Relaxed structures: Fm-3m BaTe(100) on Pnma GeSe(001)

5 cells of BaTe(100) on 3 of GeSe(001), with [031] along [100]; the film is strained by +2.3% and −1.8% in the plane and +0.2% along its normal. The learned potential PET-MAD placed the film on the substrate, for up to three pairs of terminations. DFT then relaxed up to 6 Å on each side of the interface, with the rest of the substrate held and the rest of the film rigid, and the same atoms of each slab alone.

The interface (30 Ba, 60 Ge, 60 Se and 30 Te atoms), relaxed in r2SCAN+rVV10:
180
Lattice="0 10.9043 0 -11.3563 0 0 0 0 57.6" pbc="T T F"
Ge -8.517 0.512 7.272
Ge -4.731 0.512 7.272
Ge -0.946 0.512 7.272
Se -10.409 1.534 8.632
Se -6.623 1.534 8.632
Se -2.838 1.534 8.632
Se -8.52 9.196 8.552
Se -4.735 9.196 8.552
Se -0.949 9.196 8.552
Ge -10.413 4.102 9.097
Ge -6.627 4.102 9.097
Ge -2.842 4.102 9.097
Ge -10.414 9.579 10.232
Ge -6.628 9.579 10.232
Ge -2.843 9.579 10.232
Se -8.52 3.809 10.765
Se -4.735 3.809 10.765
Se -0.949 3.809 10.765
Se -10.409 7.088 10.846
Se -6.623 7.088 10.846
Se -2.838 7.088 10.846
Ge -8.517 1.29 11.417
Ge -4.731 1.29 11.417
Ge -0.946 1.29 11.417
Ge -8.515 6.818 12.542
Ge -4.73 6.818 12.542
Ge -0.944 6.818 12.542
Se -10.41 1.612 13.103
Se -6.625 1.612 13.103
Se -2.839 1.612 13.103
Se -8.517 9.292 13.207
Se -4.732 9.292 13.207
Se -0.946 9.292 13.207
Ge -10.41 4.108 13.686
Ge -6.625 4.108 13.686
Ge -2.839 4.108 13.686
Ge -10.41 9.56 14.909
Ge -6.625 9.56 14.909
Ge -2.839 9.56 14.909
Se -8.517 3.84 15.389
Se -4.732 3.84 15.389
Se -0.946 3.84 15.389
Se -10.41 7.064 15.492
Se -6.625 7.064 15.492
Se -2.839 7.064 15.492
Ge -8.517 1.344 15.972
Ge -4.732 1.344 15.972
Ge -0.946 1.344 15.972
Ge -8.517 6.796 17.195
Ge -4.732 6.796 17.195
Ge -0.946 6.796 17.195
Se -10.41 1.612 17.674
Se -6.625 1.612 17.674
Se -2.839 1.612 17.674
Se -8.517 9.292 17.778
Se -4.732 9.292 17.778
Se -0.946 9.292 17.778
Ge -10.41 4.108 18.258
Ge -6.625 4.108 18.258
Ge -2.839 4.108 18.258
Ge -10.41 9.56 19.48
Ge -6.625 9.56 19.48
Ge -2.839 9.56 19.48
Se -8.517 3.84 19.96
Se -4.732 3.84 19.96
Se -0.946 3.84 19.96
Se -10.41 7.064 20.063
Se -6.625 7.064 20.063
Se -2.839 7.064 20.063
Ge -8.517 1.344 20.543
Ge -4.732 1.344 20.543
Ge -0.946 1.344 20.543
Ge -8.517 6.796 21.766
Ge -4.732 6.796 21.766
Ge -0.946 6.796 21.766
Se -10.41 1.612 22.246
Se -6.625 1.612 22.246
Se -2.839 1.612 22.246
Se -8.517 9.292 22.349
Se -4.732 9.292 22.349
Se -0.946 9.292 22.349
Ge -10.41 4.108 22.829
Ge -6.625 4.108 22.829
Ge -2.839 4.108 22.829
Ge -10.41 9.56 24.051
Ge -6.625 9.56 24.051
Ge -2.839 9.56 24.051
Se -8.517 3.84 24.531
Se -4.732 3.84 24.531
Se -0.946 3.84 24.531
Se -10.38 7.071 24.644
Se -6.637 7.074 24.606
Se -2.856 7.07 24.62
Ge -4.722 1.341 25.147
Ge -8.527 1.351 25.17
Ge -0.926 1.352 25.166
Ge -4.745 6.732 26.279
Ge -8.507 6.765 26.342
Ge -0.922 6.773 26.34
Se -0.978 9.321 26.833
Se -10.389 1.608 26.897
Se -6.615 1.601 26.897
Se -2.84 1.593 26.853
Se -8.528 9.325 26.931
Se -4.738 9.303 26.913
Ge -2.842 4.089 27.348
Ge -10.341 4.077 27.502
Ge -6.61 4.079 27.569
Ge -6.629 9.825 28.496
Ge -10.479 9.456 28.622
Ge -2.815 9.483 28.581
Se -2.824 6.925 28.779
Se -10.415 6.954 28.776
Se -0.979 3.686 29.034
Se -4.664 3.685 29.164
Se -8.438 3.654 29.313
Se -6.581 7.077 29.299
Ge -0.932 5.995 30.159
Ge -4.609 5.975 30.323
Ge -8.393 5.893 30.548
Ba -8.04 1.945 32.612
Te -4.632 0.883 32.739
Ba -5.808 8.557 32.727
Te -9.189 9.586 32.677
Ba -1.236 10.768 32.745
Te -0.016 3.105 32.837
Ba -3.394 4.101 32.832
Te -6.822 5.168 32.875
Te -2.443 7.562 32.925
Ba -10.498 6.433 33.031
Ba -4.649 0.893 36.236
Te -8.034 1.996 36.221
Ba -9.182 9.654 36.242
Ba -0.072 3.069 36.296
Te -3.501 4.17 36.292
Ba -6.913 5.254 36.323
Ba -2.413 7.467 36.332
Te -5.813 8.528 36.258
Te -1.23 10.723 36.257
Te -10.322 6.369 36.387
Te -4.644 0.906 39.797
Ba -8.051 1.997 39.797
Te -0.102 3.087 39.797
Ba -3.508 4.178 39.797
Te -6.915 5.268 39.797
Ba -10.322 6.358 39.797
Te -2.373 7.449 39.797
Ba -5.78 8.539 39.797
Te -9.187 9.63 39.797
Ba -1.237 10.72 39.797
Ba -4.644 0.906 43.314
Te -8.051 1.997 43.314
Ba -0.102 3.087 43.314
Te -3.508 4.178 43.314
Ba -6.915 5.268 43.314
Te -10.322 6.358 43.314
Ba -2.373 7.449 43.314
Te -5.78 8.539 43.314
Ba -9.187 9.63 43.314
Te -1.237 10.72 43.314
Te -4.641 0.907 46.812
Ba -8.045 1.996 46.834
Te -0.099 3.088 46.812
Ba -3.502 4.177 46.834
Te -6.912 5.269 46.812
Ba -10.316 6.358 46.834
Te -2.37 7.45 46.812
Ba -5.774 8.539 46.834
Te -9.184 9.631 46.812
Ba -1.231 10.72 46.834
Ba -4.637 0.902 50.23
Ba -0.094 3.083 50.23
Ba -6.908 5.264 50.23
Ba -2.366 7.445 50.23
Ba -9.179 9.625 50.23
Te -8.042 1.994 50.314
Te -3.5 4.175 50.314
Te -10.313 6.355 50.314
Te -5.771 8.536 50.314
Te -1.228 10.717 50.314

The strained slab of Fm-3m BaTe(100) alone (30 Ba and 30 Te atoms), relaxed in r2SCAN+rVV10:
60
Lattice="0 10.9043 0 -11.3563 0 0 0 0 30.72" pbc="T T F"
Te -4.635 0.904 6.602
Te -0.092 3.085 6.602
Te -6.906 5.266 6.602
Te -2.363 7.447 6.602
Te -9.177 9.627 6.602
Ba -8.043 1.993 6.686
Ba -3.5 4.174 6.686
Ba -10.314 6.355 6.686
Ba -5.771 8.536 6.686
Ba -1.229 10.716 6.686
Ba -4.639 0.905 10.081
Te -8.046 1.996 10.104
Ba -0.097 3.086 10.081
Te -3.504 4.177 10.104
Ba -6.911 5.266 10.081
Te -10.317 6.357 10.104
Ba -2.368 7.447 10.081
Te -5.775 8.538 10.104
Ba -9.182 9.628 10.081
Te -1.232 10.719 10.104
Te -4.641 0.907 13.601
Ba -8.048 1.997 13.601
Te -0.099 3.087 13.601
Ba -3.506 4.178 13.601
Te -6.912 5.268 13.601
Ba -10.319 6.359 13.601
Te -2.37 7.449 13.601
Ba -5.777 8.54 13.601
Te -9.184 9.63 13.601
Ba -1.234 10.72 13.601
Ba -4.641 0.907 17.118
Te -8.048 1.997 17.118
Ba -0.099 3.087 17.118
Te -3.506 4.178 17.118
Ba -6.912 5.268 17.118
Te -10.319 6.359 17.118
Ba -2.37 7.449 17.118
Te -5.777 8.54 17.118
Ba -9.184 9.63 17.118
Te -1.234 10.72 17.118
Te -4.638 0.908 20.615
Ba -8.042 1.997 20.638
Te -0.096 3.089 20.615
Ba -3.5 4.177 20.638
Te -6.91 5.27 20.615
Ba -10.313 6.358 20.638
Te -2.367 7.45 20.615
Ba -5.771 8.539 20.638
Te -9.181 9.631 20.615
Ba -1.228 10.72 20.638
Ba -4.634 0.902 24.034
Ba -0.092 3.083 24.034
Ba -6.905 5.264 24.034
Ba -2.363 7.445 24.034
Ba -9.177 9.626 24.034
Te -8.04 1.994 24.118
Te -3.497 4.175 24.118
Te -10.311 6.356 24.118
Te -5.768 8.537 24.118
Te -1.226 10.717 24.118
